Relaxed structures: amorphous Ge37As22S25Te16

A learned potential made each cell by melting and quenching, and DFT then relaxed it at 0 K.

A cell of the glass, with its volume free (22 As, 37 Ge, 25 S and 16 Te atoms), relaxed in r2SCAN+rVV10:
100
Lattice="13.8002 0 0 0 13.8002 0 0 0 13.8002" pbc="T T T"
As 6.939 8.717 0.027
Ge 7.101 2.008 0.14
S 9.376 1.439 0.296
Ge 11.867 9.147 0.259
Ge 10.943 4.489 0.388
S 8.775 5.363 0.409
Te 5.043 5.614 0.492
Ge 12.314 12.874 0.523
Te 3.077 2.616 0.651
As 1.029 6.008 0.738
As 12.424 6.7 0.689
Te 12.529 1.827 0.817
S 1.041 12.97 0.799
Ge 5.625 7.703 1.915
Te 0.044 9.892 1.975
Ge 1.611 7.854 2.258
As 3.682 9.177 2.36
As 4.116 12.661 2.372
Te 8.109 11.914 2.524
Te 9.751 8.544 2.639
Ge 4.436 1.312 2.664
Te 6.847 2.211 2.803
S 0.302 4.369 2.799
S 10.557 4.599 2.96
Ge 11.565 6.677 3.031
Te 11.875 12.587 3.239
Ge 9.533 0.382 3.395
S 3.643 5.039 3.444
Ge 12.316 2.971 3.497
Te 1.065 0.735 4.029
Ge 5.94 12.162 3.959
Te 6.901 7.008 4.096
As 2.494 12.306 4.21
Ge 9.992 10.791 4.314
As 1.283 7.042 4.533
As 3.261 1.987 4.74
Ge 1.667 4.564 4.667
Ge 4.596 6.207 5.095
S 5.323 10.288 5.137
Ge 12.758 7.281 5.223
S 9.35 0.065 5.705
As 3.075 8.096 5.803
Te 12.446 9.747 5.952
As 6.041 13.599 5.963
As 3.558 13.72 6.003
Ge 11.534 0.808 6.075
As 11.419 4.188 6.144
S 6.296 3.194 6.173
As 9.48 5.723 6.196
S 8.539 9.237 6.544
Ge 4.834 4.685 7.102
Ge 5.62 11.432 7.059
As 12.738 5.933 7.334
S 1.244 2.552 7.434
Ge 7.858 4.272 7.384
Ge 10.526 8.893 7.529
S 1.736 10.664 7.51
Te 12.801 12.926 7.784
As 11.248 2.535 7.947
Te 2.468 6.77 7.955
Ge 7.629 10.536 8.164
As 10.551 6.569 8.286
Ge 3.156 3.176 8.428
As 8.959 2.484 8.628
S 6.383 5.544 8.558
Ge 3.59 11.367 8.592
As 9.503 12.112 8.633
As 4.628 1.211 8.679
Ge 0.444 1.022 8.984
Ge 1.731 9.007 9.024
S 10.693 10.319 9.42
As 2.776 13.575 9.493
S 7.278 9.023 9.832
S 13.542 8.38 9.856
S 3.521 9.766 10.2
S 6.409 12.48 10.259
S 2.356 3.834 10.453
Te 5.849 2.289 10.82
Ge 9.301 3.697 10.791
Ge 8.596 12.859 10.896
Ge 9.122 9.434 10.972
S 11.518 0.479 11.134
Te 11.777 4.454 11.069
Ge 13.185 2.074 11.255
S 0.437 11.253 11.511
S 9.952 7.588 11.83
Ge 9.586 1.361 11.864
As 3.032 13.732 11.899
Ge 5.447 13.66 11.879
Ge 4.018 3.928 12.047
Ge 8.338 5.837 12.079
Ge 13.65 9.108 12.055
As 6.059 6.943 12.253
S 9.132 11.177 12.361
Te 2.164 7.716 12.528
Ge 2.046 11.71 12.962
S 5.456 10.249 13.088
Ge 1.037 1.243 13.358
Ge 3.389 9.736 13.799
S 6.495 13.526 13.765

A cell of the glass, with its volume free (22 As, 37 Ge, 25 S and 16 Te atoms), relaxed in r2SCAN+rVV10:
100
Lattice="13.9401 0 0 0 13.9401 0 0 0 13.9401" pbc="T T T"
S 9.011 13.321 0.057
Ge 7.194 0.732 0.231
As 4.056 7.124 0.237
Ge 10.361 1.143 0.297
Te 7.074 4.833 0.293
S 12.375 0.197 0.832
Ge 13.505 5.919 0.992
S 7.501 9.542 1.215
Ge 13.818 2.339 1.417
Te 13.934 8.573 1.36
Te 1.78 4.79 1.763
S 3.839 10.461 1.861
Te 1.99 0.716 2.227
Te 5.647 3.464 2.207
Ge 9.366 4.499 2.195
S 10.612 7.717 2.382
Ge 4.365 8.315 2.359
As 0.648 12.326 2.415
As 9.629 2.061 2.495
As 7.352 11.439 2.479
As 7.247 1.384 2.588
Ge 11.585 5.669 2.628
As 6.819 8.141 2.874
Te 9.92 11.613 3.16
Ge 2.547 11.199 3.538
Ge 11.508 0.321 3.737
S 13.073 2.39 3.693
S 8.149 4.73 4.132
Ge 1.389 5.793 4.142
Ge 2.98 7.745 4.327
As 6.836 10.026 4.52
Ge 10.289 8.023 4.596
Te 4.094 12.943 4.711
Ge 0.949 1.25 4.791
As 12.891 5.528 4.809
S 1.696 9.54 4.773
Te 13.403 12.505 4.754
Te 2.708 3.695 5.049
As 9.236 10.15 5.258
Ge 9.122 6.092 5.604
As 12.514 7.859 5.609
Te 10.502 1.835 5.726
Ge 5.689 5.864 5.846
S 4.418 7.784 6.029
S 7.164 13.505 6.173
S 7.449 7.003 6.791
As 10.821 4.91 6.912
Ge 8.735 0.781 7.275
S 1.281 6.512 7.312
Ge 3.603 12.812 7.303
Ge 2.073 4.422 7.455
As 11.378 7.21 7.723
S 7.647 2.719 7.816
S 12.283 13.464 7.818
S 3.055 0.956 7.867
S 6.365 10.396 7.906
Te 1.666 11.155 7.885
Ge 6.027 12.622 7.937
Te 0.04 2.832 8.059
Te 4.36 4.392 8.644
Ge 9.393 3.826 8.694
Ge 13.476 6.486 8.814
As 9.472 11.515 9.071
Ge 10.359 13.869 9.072
Ge 0.091 12.788 9.155
Ge 1.425 1.01 9.522
S 11.116 10.162 9.834
As 10.957 2.268 9.873
As 3.572 7.747 10.031
As 7.057 13.755 9.992
S 13.873 8.302 10.125
Ge 6.163 10.354 10.145
Ge 13.447 4.423 10.293
Te 8.704 5.789 10.263
S 4.237 11.566 10.495
As 3.116 5.408 10.705
Ge 12.677 11.473 10.775
Ge 11.21 5.533 11.024
S 6.116 2.925 11.06
As 5.82 8.099 11.059
As 8.001 11.752 11.058
Ge 4.965 13.571 11.273
Ge 2.879 1.021 11.586
S 11.493 13.188 11.616
As 2.526 9.285 11.713
S 13.657 2.185 11.898
Ge 12.572 7.468 11.852
Ge 10.125 2.565 12.209
Ge 4.733 4.261 12.366
Ge 13.296 0.209 12.635
As 0.356 5.852 12.636
S 13.579 10.563 12.578
Ge 7.652 2.695 12.664
Te 1.634 12.899 12.685
S 3.123 2.702 13.039
As 4.718 9.235 12.972
S 10.903 4.498 13.063
Ge 1.784 7.712 13.432
Ge 11.865 9.292 13.553
Te 5.327 12.971 13.791

A cell of the glass, with its volume free (22 As, 37 Ge, 25 S and 16 Te atoms), relaxed in r2SCAN+rVV10:
100
Lattice="13.8745 0 0 0 13.8745 0 0 0 13.8745" pbc="T T T"
Ge 5.68 4.954 0.007
Ge 7.658 7.737 0.192
S 2.224 4.248 0.311
Ge 3.48 6.11 0.427
As 6.255 11.761 0.532
Te 5.367 2.555 1.137
S 7.406 5.753 1.184
Ge 8.01 1.623 1.321
As 12.991 9.602 1.289
As 8.416 10.972 1.443
Te 1.476 0.048 1.512
As 13.093 2.685 1.726
Ge 12.277 6.196 1.687
Ge 4.591 9.25 1.744
Te 10.942 13.647 1.661
S 7.671 8.934 2.064
As 11.132 4.097 2.2
Ge 1.126 4.154 2.25
As 11.108 8.293 2.238
S 2.371 10.222 2.361
S 4.009 6.894 2.453
As 0.507 6.38 2.956
Ge 13.226 0.392 3.228
Ge 6.267 13.611 3.177
S 13.148 11.747 3.944
Ge 2.49 11.994 3.909
Ge 9.665 1.029 4.034
Ge 5.152 3.234 3.955
Ge 2.699 8.559 4.043
Ge 10.895 10.85 3.976
Te 2.327 2.755 4.139
S 5.116 9.348 4.09
Ge 4.965 11.668 4.262
S 8.243 13.002 4.367
As 12.094 8.637 4.517
As 11.53 4.134 4.635
S 5.334 1.098 4.839
As 9.434 5.511 4.808
As 13.335 5.865 5.092
S 8.509 9.208 5.245
S 11.153 0.324 5.708
Ge 10.166 7.719 5.718
Ge 1.352 4.478 5.973
Ge 0.015 12 6.046
Ge 10.708 12.039 6.161
S 0.979 0.13 6.271
Te 3.247 6.164 6.386
Te 2.118 10.526 6.359
S 5.574 11.8 6.527
Ge 7.366 13.439 6.574
S 6.381 4.426 6.717
Ge 8.588 4.673 6.961
Ge 5.695 9.471 7.187
Ge 8.24 9.646 7.479
S 12.381 11.45 7.578
S 12.015 5.223 7.7
S 13.848 8.092 7.725
S 8.981 11.917 7.697
Ge 2.654 13.061 7.655
Te 9.386 2.271 7.839
As 10.232 8.206 8.164
Ge 1.269 3.514 8.327
Te 3.585 2.137 8.52
Ge 2.1 7.536 8.455
Ge 5.783 3.672 8.775
Ge 9.003 6.195 8.882
Ge 11.256 3.732 9.14
Te 13.19 1.95 9.341
Ge 12.807 6.831 9.34
S 6.997 7.084 9.447
Te 4.278 9.5 9.492
Te 0.676 12.727 9.671
As 6.681 0.189 9.763
As 7.694 2.437 9.906
Te 1.407 5.391 10.103
As 5.42 5.677 10.264
Ge 1.609 10.321 10.549
S 10.003 5.014 10.557
As 4.746 11.675 10.915
Te 10.822 0.032 11.104
As 8.47 10.703 11.111
Te 12.85 9.595 11.327
Ge 8.355 13.129 11.378
As 2.058 0.005 11.64
Te 5.386 1.08 11.92
S 6.705 4.795 11.901
Ge 6.351 10.514 12.328
As 2.796 11.62 12.477
S 5.981 8.266 12.668
Te 2.467 8.012 12.824
As 13.133 2.474 13.134
S 9.636 7.95 13.073
As 0.082 0.053 13.173
Ge 9.634 10.219 13.225
Ge 10.896 1.448 13.346
Ge 13.734 8.101 13.332
S 9.164 2.814 13.438
S 12.823 6.061 13.372
As 11.939 11.071 13.402
Ge 7.223 13.832 13.465

A cell of the glass, with its volume free (22 As, 37 Ge, 25 S and 16 Te atoms), relaxed in r2SCAN+rVV10:
100
Lattice="13.7926 0 0 0 13.7926 0 0 0 13.7926" pbc="T T T"
Ge 5.08 13.071 0.128
Ge 9.317 2.278 0.292
As 12.678 3.189 0.258
Te 10.821 6.247 0.312
Te 1.862 8.931 0.377
As 5.3 9.051 0.443
Te 8.005 9.167 0.673
S 0.551 5.527 0.784
Ge 8.303 6.315 1.046
Ge 8.086 0.305 1.378
As 3.977 3.389 1.428
S 5.831 0.954 1.455
As 2.48 1.372 1.481
Ge 12.43 12.979 1.529
As 10.711 3.962 1.62
Te 4.526 11.14 1.813
As 5.328 6.983 1.902
S 10.276 12.194 2.038
Ge 0.225 2.281 2.17
Ge 2.209 4.959 2.229
Ge 13.455 8.552 2.256
S 0.274 10.708 2.84
As 5.746 3.984 3.137
As 3.192 7.019 3.238
S 2.924 0.101 3.295
S 12.79 0.747 3.269
Ge 8.178 9.675 3.308
As 10.615 9.376 3.534
Te 9 1.557 3.706
S 0.79 3.918 3.66
S 8.644 6.191 3.748
Ge 6.867 7.637 3.793
Ge 9.651 12.738 4.162
Te 7.205 11.789 4.347
Ge 4.404 5.398 4.661
As 3.43 1.713 4.801
Ge 6.715 2.378 4.837
Ge 0.224 7.367 4.787
S 12.083 6.004 4.939
Ge 10.359 7.384 4.89
Ge 13.496 10.986 4.978
Te 3.271 10.211 5.068
Ge 11.061 11.023 5.355
S 5.779 6.967 5.75
As 5.384 0.567 5.926
As 1.243 1.477 5.948
Ge 0.921 12.814 6.164
S 13.588 9.108 6.272
S 3.226 4.616 6.361
Te 7.752 4.097 6.485
Ge 3.895 8.222 6.583
Ge 1.921 6.497 6.776
S 9.472 7.838 6.904
As 3.095 11.983 7.051
Te 9.606 0.47 7.154
Ge 12.344 1.361 7.417
Ge 10.376 9.822 7.524
S 13.01 12.864 7.662
S 5.216 9.279 8.064
As 5.51 1.551 8.247
Ge 7.974 2.298 8.348
S 13.246 4.464 8.331
Te 2.204 1.485 8.365
Te 8.212 10.716 8.683
Ge 1.344 5.43 9.082
As 1.975 11.098 9.131
As 5.721 13.017 9.081
S 5.571 5.649 9.198
Ge 9.746 12.692 9.252
As 12.108 9.701 9.358
S 9.239 5.786 9.562
Ge 3.707 9.386 9.734
S 12.147 1.464 9.751
Ge 9.638 3.535 9.901
Ge 3.062 3.748 10.151
Ge 0.459 0.484 10.29
As 11.842 11.972 10.319
Ge 12.394 3.781 10.394
Ge 3.714 12.407 10.461
Ge 7.328 6.099 10.557
Ge 4.614 7.188 10.568
Te 0.196 7.159 10.735
S 9.05 0.301 10.865
Ge 6.851 0.011 11.104
S 6.615 8.111 11.214
As 10.784 8.88 11.347
S 4.671 10.545 11.382
S 6.217 2.07 11.674
Te 1.059 2.839 11.725
Ge 8.266 3.117 11.988
Ge 0.741 10.423 12.1
As 10.435 11.18 12.23
As 3.274 0.135 12.38
Te 3.753 5.51 12.431
S 7.218 5.057 12.56
S 6.934 12.37 12.844
Ge 1.499 6.707 12.897
As 12.233 9.791 13.14
Te 11.477 0.951 13.26
Te 1.128 12.772 13.454

A cell of the glass, with its volume free (22 As, 37 Ge, 25 S and 16 Te atoms), relaxed in r2SCAN+rVV10:
100
Lattice="13.8716 0 0 0 13.8716 0 0 0 13.8716" pbc="T T T"
Ge 11.605 8.102 0.017
S 3.479 8.92 0.08
Ge 0.001 12.943 0.083
Ge 6.538 7.352 0.337
Ge 6.301 13.707 0.41
Ge 9.768 2.035 0.592
Ge 6.396 3.394 0.695
S 8.692 6.743 0.758
S 1.337 11.327 0.827
S 9.291 10.481 1.412
S 12.135 13.074 1.489
Te 5.682 11.551 1.733
S 11.336 5.959 2.19
Te 7.804 0.981 2.254
Ge 9.865 4.125 2.345
Ge 11.199 9.47 2.253
As 5.927 7.99 2.632
As 13.063 2.257 2.657
As 0.779 4.246 2.724
Ge 8.096 6.935 2.921
Te 3.84 2.707 3.15
Ge 4.753 5.771 3.095
As 1.689 13.648 3.053
Ge 12.26 11.616 3.257
Ge 7.787 12.235 3.309
As 4.02 0.175 3.738
S 8.23 4.883 3.774
Ge 12.745 5.308 3.794
S 2.806 6.901 3.888
As 9.731 8.468 4.107
Te 0.822 11.523 4.354
Te 11.298 3.173 4.496
As 0.495 1.308 4.557
As 1.882 3.388 4.821
Te 10.754 13.434 4.751
As 8.088 10.095 4.982
S 5.686 5.668 5.293
Te 13.426 7.148 5.43
S 7.087 13.173 5.466
S 4.245 10.678 5.633
Ge 3.919 6.864 5.829
Ge 11.139 8.101 6.148
As 3.536 0.416 6.157
Ge 9.837 11.38 6.213
Ge 13.05 13.64 6.366
Ge 5.218 12.534 6.496
As 12.017 10.316 6.703
Te 5.334 2.164 6.861
Ge 4.915 8.93 6.893
As 7.392 8.76 6.993
Ge 9.26 1.81 7.084
As 2.308 5.628 7.184
Te 9.056 4.521 7.385
Te 11.923 1.781 7.924
Ge 3.578 3.679 8.129
As 10.007 7.694 8.335
S 1.706 2.41 8.374
As 9.308 11.693 8.586
Te 1.77 12.537 8.685
Te 1.9 7.707 8.765
Ge 5.875 12.273 8.822
As 7.369 10.297 8.938
As 11.052 9.939 8.979
Ge 4.137 8.983 9.272
As 8.774 1.548 9.62
Te 12.135 6.686 9.652
Ge 3.804 11.388 9.834
Ge 9.443 3.989 9.871
Ge 10.927 0.13 10.004
Ge 2.22 0.905 9.963
Ge 6.71 0.265 10.282
Te 4.816 4.086 10.364
Ge 4.598 1.54 10.92
Ge 11.819 3.865 10.879
As 5.342 7.556 10.932
S 8.574 5.738 10.999
Te 0.581 4.134 11.323
S 1.006 9.742 11.299
Ge 0.819 7.41 11.488
S 11.85 1.638 11.643
Ge 0.276 1.085 11.67
S 13.463 12.715 11.797
Ge 10.463 6.757 11.88
S 8.544 9.19 11.85
S 3.744 12.034 11.998
As 7.178 12.62 12.217
Ge 3.223 7.306 12.345
S 9.415 12.799 12.492
As 6.326 9.234 12.573
S 11.856 10.095 12.677
S 11.195 4.728 12.929
Ge 2.335 10.5 12.882
S 8.108 2.82 13.092
As 5.677 5.299 13.095
Ge 9.755 10.631 13.101
Te 4.396 1.674 13.581
S 3.533 5.522 13.731
Ge 13.421 4.878 13.835
S 0.847 1.168 13.859
S 13.794 7.255 13.859

A cell of the glass, with its volume free (22 As, 37 Ge, 25 S and 16 Te atoms), relaxed in r2SCAN+rVV10:
100
Lattice="13.819 0 0 0 13.819 0 0 0 13.819" pbc="T T T"
Ge 1.725 7.935 0.601
Ge 5.971 3.787 0.668
As 4.231 1.986 0.844
As 12.545 5.518 0.82
As 9.178 12.298 0.776
Te 5.555 13.542 0.864
As 0.191 9.834 1.238
Te 8.712 6.191 1.284
As 4.145 7.877 1.259
As 1.101 5.755 1.613
S 12.185 13.407 1.666
As 8.367 0.537 1.853
As 7.879 10.564 1.997
Te 10.226 9.358 2.065
Ge 12.319 3.379 2.156
As 7.938 3.841 2.161
Ge 10.782 1.29 2.272
S 0.59 2.524 2.314
Te 1.72 11.828 2.307
Ge 4.289 2.396 3.303
Te 13.416 8.359 3.355
Ge 13.384 12.998 3.502
Te 6.469 7.757 3.599
S 4.377 4.649 3.664
Ge 2.279 8.287 3.816
Ge 6.564 4.236 4.11
S 11.762 4.324 4.215
Ge 0.337 1.511 4.32
S 6.31 1.958 4.265
S 4.757 11.172 4.286
S 10.558 1.125 4.552
Ge 10.483 9.939 4.597
Ge 2.576 10.664 4.61
Te 2.84 0.821 4.771
As 12.674 11.091 5.112
Ge 13.426 5.806 5.402
Te 8.416 11.287 5.445
S 10.41 7.872 5.539
Ge 5.413 9.37 5.456
Ge 12.17 2.477 5.648
S 2.559 6.907 5.614
Ge 8.168 7.514 5.61
S 1.049 4.048 5.9
Te 7.865 4.962 6.255
Te 11.756 13.151 6.473
Ge 3.638 8.362 6.969
As 7.368 9.429 6.988
Te 1.711 11.739 6.952
S 5.601 12.897 6.974
Ge 5.101 2.75 7.092
S 12.115 5.456 7.525
S 8.64 1.04 7.713
Ge 4.073 5.164 7.702
Ge 0.007 3.72 7.934
S 5.249 7.148 7.984
Ge 6.437 0.89 8.084
S 13.633 8.76 8.078
Ge 3.656 12.999 8.077
Te 2.853 1.723 8.366
Ge 1.893 8.157 8.796
Ge 12.39 7.145 9.037
Ge 11.935 12.428 8.979
S 5.589 3.935 9.194
Te 9.513 11.456 9.198
As 8.783 5.881 9.288
Te 1.844 5.543 9.386
As 10.15 7.927 9.559
S 11.629 0.816 9.656
S 9.911 3.936 9.805
Ge 9.054 0.45 9.894
Te 5.763 10.343 9.885
Ge 4.478 12.601 10.35
As 6.046 0.637 10.526
Ge 1.166 13.489 10.512
Ge 4.313 2.553 10.653
S 13.139 11.541 10.745
As 2.132 9.304 11.025
As 5.116 6.383 11.286
As 7.569 6.902 11.271
Ge 13.282 6.795 11.382
Ge 4.502 8.816 11.561
Ge 9.823 10.762 11.707
Ge 11.994 0.591 11.904
Ge 10.618 4.143 11.923
S 2.895 12.751 11.911
S 1.688 7.32 12.116
S 0.324 0.985 12.245
Ge 10.169 8.257 12.171
As 13.014 4.566 12.392
S 12.457 8.537 12.493
As 7.706 11.713 12.534
S 7.129 3.3 12.584
As 11.826 11.996 12.562
Ge 8.498 5.166 12.739
S 10.602 2.048 12.911
Ge 7.736 0.649 13.236
Te 2.425 4.461 13.553
Ge 4.732 5.857 13.7
As 7.202 9.522 13.651
As 4.756 9.871 13.792
